Relaxed structures: P4/mbm V3B2(201) on Cmcm ZrSi2(021)

2 cells of V3B2(201) on 3 of ZrSi2(021), with [1-1-2] along [31-2]; the film is strained by −0.2% and −3.1% in the plane and +0.8% along its normal. The learned potential PET-MAD placed the film on the substrate, for up to three pairs of terminations. DFT then relaxed up to 6 Å on each side of the interface, with the rest of the substrate held and the rest of the film rigid, and the same atoms of each slab alone.

The interface (48 B, 48 Si, 72 V and 24 Zr atoms), relaxed in r2SCAN+rVV10:
192
Lattice="5.523 8.2624 0 -5.523 8.2624 0 0 0 38.4" pbc="T T F"
Si -1.838 4.925 6.899
Si 1.844 4.925 6.899
Si 0.003 13.188 6.899
Si -3.679 9.341 7.372
Si 0.003 9.341 7.372
Si 3.685 9.341 7.372
Zr -3.68 6.698 7.974
Zr 0.002 6.698 7.974
Zr 3.685 6.698 7.974
Zr 0 3.138 8.133
Zr -1.842 11.4 8.133
Zr 1.84 11.4 8.133
Si 0.003 0.389 8.839
Si -1.838 8.651 8.839
Si 1.844 8.651 8.839
Si -1.84 5.122 9.222
Si 1.842 5.122 9.222
Si 0.001 13.384 9.222
Si -1.842 2.916 10.149
Si 1.84 2.916 10.149
Si -0.001 11.178 10.149
Si -3.682 7.768 10.574
Si 0 7.768 10.574
Si 3.682 7.768 10.574
Zr 0 5.053 11.236
Zr -1.841 13.316 11.236
Zr 1.841 13.316 11.236
Zr -0.001 1.437 11.501
Zr -1.842 9.699 11.501
Zr 1.84 9.699 11.501
Si -1.841 6.973 12.172
Si 1.841 6.973 12.172
Si 0 15.236 12.172
Si -1.841 3.534 12.514
Si 1.841 3.534 12.514
Si 0 11.796 12.514
Si -3.682 9.602 13.472
Si 0 9.602 13.472
Si 3.682 9.602 13.472
Si -3.682 6.163 13.814
Si 0 6.163 13.814
Si 3.682 6.163 13.814
Zr -0.009 3.419 14.509
Zr -1.863 11.699 14.501
Zr 1.876 11.656 14.478
Zr 1.81 8.091 14.747
Zr -1.864 8.109 14.774
Zr 0.041 16.325 14.752
Si -1.846 5.356 15.439
Si 0.042 13.564 15.393
Si 1.817 5.365 15.462
Si 3.745 10.058 15.831
Si -3.72 10.196 15.838
Si -0.008 10.253 15.827
Si 3.677 7.684 16.554
Si -0.047 8.079 16.733
Si -3.676 8.07 16.858
Si 1.912 12.736 17.015
Si -0.033 4.532 17.145
Si -1.945 12.89 17.082
Zr 1.922 9.994 17.768
Zr -1.907 10.22 17.852
Zr 0.106 14.557 17.91
Zr -0.009 1.697 17.973
Zr -1.83 6.521 18.075
Zr 1.668 6.538 18.063
Si -1.856 3.638 18.602
Si 1.813 3.987 18.686
Si 3.781 7.998 18.78
Si -0.053 8.608 19.005
Si 0.552 12.026 19.146
Si -3.83 8.101 19.297
B -0.857 2.733 20.322
B 3.026 6.87 20.329
B -0.964 10.913 20.31
B -2.416 6.792 20.431
V -1.402 13.129 20.382
V -1.315 4.91 20.606
V -1.946 8.954 20.576
V 3.446 9.145 20.673
V -3.086 11.216 20.713
V 2.44 11.384 20.74
V -0.283 15.545 20.666
V -0.269 7.124 20.8
V 1.526 5.42 21.079
V 1.46 13.725 21.06
V 0.672 1.317 21.183
B 0.331 3.558 21.241
V 0.697 9.601 21.156
B 0.278 11.796 21.23
B -3.668 7.677 21.337
B 1.831 7.676 21.272
B -2.472 4.611 22.412
B -0.887 8.716 22.438
B 4.622 8.736 22.43
B -2.448 12.848 22.355
V 3.463 6.824 22.533
V -1.29 10.95 22.549
V -1.284 2.717 22.582
V -2.074 6.824 22.603
V -0.315 13.329 22.804
V -0.288 5.044 22.884
V -3.05 9.18 22.896
V 2.46 9.188 22.896
V 1.468 3.254 23.173
V -4.84 7.396 23.182
V 0.71 7.385 23.195
V 1.457 11.536 23.166
B 1.863 5.468 23.304
B 0.314 9.614 23.347
B 1.826 13.747 23.32
B 0.315 1.353 23.355
B -0.91 6.556 24.497
B -2.443 10.694 24.487
B 3.072 10.701 24.491
B -0.917 14.817 24.477
V -2.078 4.645 24.644
V -2.061 12.902 24.619
V -1.29 8.773 24.657
V 4.226 8.774 24.653
V 2.464 6.99 24.946
V -0.301 11.133 24.948
V -0.298 2.867 24.955
V -3.066 6.995 24.957
V 0.689 13.479 25.247
V 0.697 5.21 25.25
V -4.051 9.346 25.259
V 1.47 9.347 25.256
B 1.854 3.3 25.408
B 0.317 7.427 25.418
B 1.846 11.565 25.409
B 0.309 15.689 25.407
B -0.914 4.381 26.572
B -2.446 8.512 26.573
B 3.076 8.512 26.573
B -0.914 12.643 26.572
V -1.294 6.597 26.73
V 4.229 6.597 26.73
V -2.067 10.729 26.73
V 3.456 10.729 26.73
V -0.3 0.683 27.023
V -3.06 4.814 27.023
V 2.463 4.814 27.023
V -0.3 8.946 27.023
V 0.695 3.034 27.323
V -4.056 7.165 27.323
V 1.467 7.165 27.323
V 0.695 11.297 27.323
B 0.311 5.25 27.489
B -3.671 9.382 27.489
B 1.852 9.382 27.489
B 0.311 13.512 27.489
B -0.915 2.199 28.631
B -2.447 6.33 28.632
B 3.076 6.33 28.632
B -0.915 10.462 28.631
V -1.305 4.42 28.811
V -2.056 8.55 28.811
V 3.467 8.55 28.811
V -1.305 12.682 28.811
V -0.298 6.752 29.132
V -3.063 10.883 29.132
V 2.46 10.883 29.132
V -0.298 15.014 29.132
V 1.471 4.968 29.365
V -4.832 9.1 29.365
V 0.691 9.1 29.365
V 1.47 13.231 29.365
B 0.3 3.084 29.555
B -3.66 7.216 29.555
B 1.863 7.216 29.555
B 0.3 11.346 29.555
V -1.255 2.203 30.797
B -2.44 4.134 30.817
V -2.107 6.334 30.798
V 3.416 6.334 30.798
B -0.922 8.264 30.817
B 4.601 8.264 30.817
V -1.255 10.465 30.797
B -2.44 12.397 30.817
V -0.275 4.589 31.235
V -3.088 8.72 31.234
V 2.435 8.72 31.234
V -0.275 12.851 31.235
V 1.412 2.793 31.378
V 0.752 6.924 31.377
V 1.412 11.055 31.378
V 0.752 15.186 31.377
B 0.338 0.894 31.577
B 1.825 5.026 31.578
B 0.337 9.157 31.577
B 1.825 13.289 31.578

The strained slab of P4/mbm V3B2(201) alone (48 B and 72 V atoms), relaxed in r2SCAN+rVV10:
120
Lattice="5.523 8.2624 0 -5.523 8.2624 0 0 0 25.6" pbc="T T F"
B -0.912 2.637 7.185
B -2.466 6.769 7.185
B 3.057 6.769 7.185
B -0.912 10.9 7.185
V -1.368 4.888 7.382
V -2.01 9.02 7.382
V 3.513 9.02 7.382
V -1.368 13.151 7.382
V -0.334 7.23 7.535
V -3.044 11.361 7.535
V 2.479 11.361 7.535
V -0.334 15.492 7.535
B 0.316 3.555 7.94
B -3.694 7.686 7.94
B 1.829 7.686 7.94
B 0.316 11.818 7.94
V 0.665 1.337 7.992
V 1.48 5.468 7.992
V 0.665 9.599 7.992
V 1.48 13.73 7.992
B -2.47 4.589 9.223
B 3.053 4.589 9.223
B -0.908 8.72 9.223
B 4.615 8.72 9.223
V -1.298 2.699 9.399
V -2.08 6.83 9.399
V 3.443 6.83 9.399
V -1.298 10.961 9.399
V -0.317 5.051 9.652
V -3.061 9.182 9.652
V 2.462 9.182 9.652
V -0.317 13.314 9.652
V 1.45 3.259 9.969
V -4.827 7.391 9.969
V 0.696 7.391 9.969
V 1.45 11.522 9.969
B 0.309 1.345 10.154
B 1.836 5.476 10.154
B 0.309 9.607 10.154
B 1.836 13.738 10.154
B -0.915 6.555 11.296
B -2.463 10.686 11.296
B 3.06 10.686 11.296
B -0.915 14.817 11.296
V -2.077 4.637 11.449
V -1.3 8.769 11.45
V 4.223 8.769 11.45
V -2.077 12.9 11.449
V -0.311 2.859 11.761
V -3.067 6.99 11.761
V 2.456 6.99 11.761
V -0.311 11.121 11.761
V 0.681 5.208 12.06
V -4.059 9.339 12.06
V 1.464 9.339 12.06
V 0.681 13.47 12.06
B 1.839 3.295 12.217
B 0.306 7.426 12.217
B 1.839 11.557 12.217
B 0.306 15.689 12.217
B -0.923 4.375 13.379
B -2.455 8.506 13.38
B 3.068 8.506 13.38
B -0.923 12.637 13.379
V -1.302 6.591 13.537
V 4.221 6.591 13.537
V -2.076 10.723 13.538
V 3.447 10.723 13.538
V -0.309 0.678 13.831
V -3.068 4.809 13.83
V 2.455 4.809 13.83
V -0.309 8.94 13.831
V 0.686 3.029 14.13
V -4.064 7.159 14.13
V 1.459 7.159 14.13
V 0.686 11.291 14.13
B 0.302 5.244 14.296
B -3.679 9.376 14.296
B 1.844 9.376 14.296
B 0.302 13.507 14.296
B -0.924 2.194 15.438
B -2.455 6.324 15.439
B 3.068 6.324 15.439
B -0.924 10.456 15.438
V -1.313 4.414 15.618
V -2.064 8.545 15.618
V 3.459 8.545 15.618
V -1.313 12.676 15.618
V -0.306 6.746 15.939
V -3.071 10.877 15.939
V 2.452 10.877 15.939
V -0.306 15.008 15.939
V 1.462 4.963 16.172
V -4.841 9.095 16.172
V 0.682 9.095 16.172
V 1.462 13.225 16.172
B 0.292 3.078 16.363
B -3.669 7.21 16.363
B 1.854 7.21 16.363
B 0.292 11.341 16.363
V -1.263 2.197 17.604
B -2.448 4.128 17.624
V -2.115 6.328 17.606
V 3.408 6.328 17.606
B -0.93 8.259 17.624
B 4.593 8.259 17.624
V -1.263 10.459 17.604
B -2.448 12.391 17.624
V -0.283 4.583 18.042
V -3.096 8.715 18.041
V 2.427 8.715 18.041
V -0.283 12.845 18.042
V 1.404 2.787 18.185
V 0.744 6.918 18.184
V 1.404 11.05 18.185
V 0.744 15.181 18.184
B 0.329 0.889 18.384
B 1.816 5.021 18.385
B 0.329 9.151 18.384
B 1.816 13.283 18.385
